Relaxed surfaces of CZr2S2In (P-3m1)

Miller indices refer to the conventional cell with roughly a = 3.5 Å, c = 10.3 Å. A slab's termination, or an adsorbate's site, needn't be the most stable one. Unless it was free, the lattice is the bulk crystal's, which may come from another functional.

A (0001) slab (2 C, 2 In, 4 S and 4 Zr atoms), relaxed in r2SCAN with the first 6 atoms held:
12
Lattice="3.4724 0 0 0 6.0144 0 0 0 25.8994" pbc="T T F"
Zr 1.736 1.002 11.659
Zr 0 4.01 11.659
C 0 0 12.95
C 1.736 3.007 12.95
Zr 0 2.005 14.24
Zr 1.736 5.012 14.24
In 0 0.112 8.085
S 0 2.017 10.015
S 1.736 5 9.98
S 1.736 0.99 15.885
S 0 4.022 15.92
In 1.736 2.895 17.815

A (0001) slab (1 C, 1 In, 2 S and 2 Zr atoms), relaxed in r2SCAN with the first 2 atoms held:
6
Lattice="3.4724 0 0 -1.7362 3.0072 0 0 0 23.3704" pbc="T T F"
C 0 0 10.421
Zr 0 2.005 11.711
S 0 2.005 7.526
Zr 1.736 1.002 9.064
S 1.736 1.002 13.38
In 0 0 15.685
